Relaxed structures: P-31m Ta2N(10-10) on P42/nmc ZrO2(001)

1 cell of Ta2N(10-10) on 2 of ZrO2(001), with [1-210] along [110]; the film is strained by +3.3% and −3.7% in the plane and +0.0% along its normal. The learned potential PET-MAD placed the film on the substrate, for up to three pairs of terminations. DFT then relaxed up to 6 Å on each side of the interface, with the rest of the substrate held and the rest of the film rigid, and the same atoms of each slab alone.

The interface (9 N, 28 O, 18 Ta and 14 Zr atoms), relaxed in r2SCAN+rVV10:
69
Lattice="3.5958 3.5958 0 -3.5958 3.5958 0 0 0 44.8" pbc="T T F"
O -1.817 3.603 6.711
O 1.779 3.603 6.711
Zr 1.781 1.804 7.659
Zr 1.781 5.4 7.659
O -0.016 1.808 8.596
O -0.016 5.404 8.596
O -1.815 3.605 9.328
O 1.781 3.605 9.328
Zr -0.019 3.597 10.298
Zr 3.577 3.597 10.298
O -0.007 1.799 11.304
O -0.007 5.395 11.304
O -1.8 3.596 11.908
O 1.796 3.596 11.908
Zr -1.798 1.798 12.918
Zr 1.798 1.798 12.918
O 0 1.798 13.959
O 0 5.394 13.959
O -1.798 3.596 14.477
O 1.798 3.596 14.477
Zr 0 0 15.518
Zr 0 3.596 15.518
O 0 1.798 16.559
O 0 5.394 16.559
O -1.798 3.596 17.078
O 1.798 3.596 17.078
Zr -1.798 1.798 18.119
Zr 1.798 1.798 18.119
O -0.006 1.647 19.056
O 0.008 5.482 19.188
O 1.728 3.582 19.689
O -1.716 3.648 19.793
Zr -0.048 0.088 20.636
Zr 0.035 3.79 20.859
O -0.029 1.865 21.593
O 0.379 5.615 21.817
O 1.931 3.588 22.363
O -1.283 3.863 22.622
Zr -1.474 1.875 23.224
Zr -1.353 5.593 23.64
O 0.322 1.791 24.164
O 0.508 6.201 24.42
N -1.272 4.456 25.772
Ta 0.203 0.59 25.855
Ta 0.749 4.792 26.014
Ta 1.981 2.353 27.363
Ta -1.047 2.999 27.383
N 2.312 4.45 27.384
Ta 0.154 0.603 28.914
Ta 0.798 4.735 28.934
N -1.33 4.489 28.96
Ta 1.955 2.403 30.45
Ta -1.008 2.943 30.447
N 0.47 6.272 30.436
Ta 0.179 0.579 31.989
N 0.472 2.673 31.989
Ta 0.763 4.766 31.99
Ta 1.948 2.385 33.504
Ta -1.005 2.963 33.504
N 0.472 6.268 33.525
Ta 0.139 0.584 35.044
N -1.328 4.471 35.02
Ta 0.802 4.766 35.05
Ta 1.972 2.392 36.553
Ta -1.033 2.956 36.556
N 2.269 4.473 36.632
Ta 0.333 0.478 37.946
Ta 0.613 4.864 37.953
N -1.325 4.472 38.1

The strained slab of P-31m Ta2N(10-10) alone (9 N and 18 Ta atoms), relaxed in r2SCAN+rVV10:
27
Lattice="3.5958 3.5958 0 -3.5958 3.5958 0 0 0 25.6" pbc="T T F"
N -1.302 4.489 6.681
Ta 0.363 0.546 6.842
Ta 0.629 4.834 6.841
N 2.294 4.49 8.125
Ta 1.994 2.397 8.194
Ta -1.003 2.987 8.195
Ta 0.177 0.602 9.709
Ta 0.815 4.782 9.709
N -1.302 4.49 9.771
N 0.496 6.288 11.249
Ta 1.975 2.415 11.254
Ta -0.984 2.968 11.254
Ta 0.203 0.599 12.796
N 0.496 2.693 12.795
Ta 0.787 4.785 12.797
Ta 1.972 2.405 14.311
Ta -0.981 2.983 14.31
N 0.496 6.288 14.331
N -1.304 4.491 15.826
Ta 0.163 0.604 15.85
Ta 0.826 4.786 15.856
Ta 1.996 2.412 17.359
Ta -1.009 2.976 17.362
N 2.294 4.493 17.439
Ta 0.357 0.498 18.753
Ta 0.637 4.884 18.759
N -1.301 4.491 18.907
